Computed properties of FrCdP (P4/nmm)

The starting structure is a guess, made by putting other elements into another crystal's structure, with its cell estimated from like compounds, by learned potentials and a fit to DFT's volumes.

Method
Our DFT code relaxed the cell in HSE06, with our DFT code's soft PAW datasets, plane waves to 480 eV, Gaussian smearing of 0.02 eV. That geometry also served for r2SCAN+SOC (our DFT code) and the hybrid HSEsol+SOC (our DFT code). A copy was also relaxed with r2SCAN (our DFT code).

Computing times, on virtual CPUs of a shared AMD EPYC server
Method | k-points | One run
HSE06 (our DFT code) | 6×6×3 | 60 s on 4 CPUs
r2SCAN (our DFT code) | 6×6×3 | 45 s on 1 CPU
r2SCAN+SOC (our DFT code) | 6×6×3 | 85 s on 1 CPU
mBEEF (VASP) | 6×6×3 | not given
HSEsol+SOC (our DFT code) | 4×4×2 | 4.6 min on 4 CPUs
One run is the wall time to compute the 6-atom cell from scratch, at fixed geometry with those k-points, plus any analysis of its bands, orbitals and charges, which differs between methods. Semilocal runs correct the energies, forces and stresses of HSEsol+SOC (our DFT code) for a coarse k-mesh, and a single run's time leaves them out.

The formation energy's elemental references include orthorhombic P. HSEsol is HSE06's screened hybrid on PBEsol in place of PBE.

Properties
Property | Method and value
Band gap (eV) | HSE06 gives 0.80, r2SCAN gives 0.70, r2SCAN+SOC gives 0.61, HSEsol+SOC gives 0.64
Formation energy (eV/atom) | HSE06 gives −0.347, r2SCAN gives −0.422
Volume per atom (Å³) | HSE06 gives 31.94, r2SCAN gives 31.66
Harmonic-mean electron mass (m_e) | r2SCAN gives 0.115, r2SCAN+SOC gives 0.111, HSEsol+SOC gives 0.100
Harmonic-mean hole mass (m_e) | r2SCAN gives 0.57, r2SCAN+SOC gives 0.22, HSEsol+SOC gives 0.19

In HSE06 the gap is nearly direct. PBEsol in our DFT code disagrees on the band gap, giving 0.29 eV.

Stability
At 0 K, PBEsol in our DFT code finds no imaginary vibration at the zone centre.

Structure
The crystal is tetragonal (P4/nmm). Its primitive cell in POSCAR format:
FrCdP
1.0
4.5523 0 0
0 4.5523 0
0 0 9.2488
P Cd Fr
2 2 2
Direct
0.5 0 0.8363
0 0.5 0.1637
0 0 0
0.5 0.5 0
0.5 0 0.3392
0 0.5 0.6608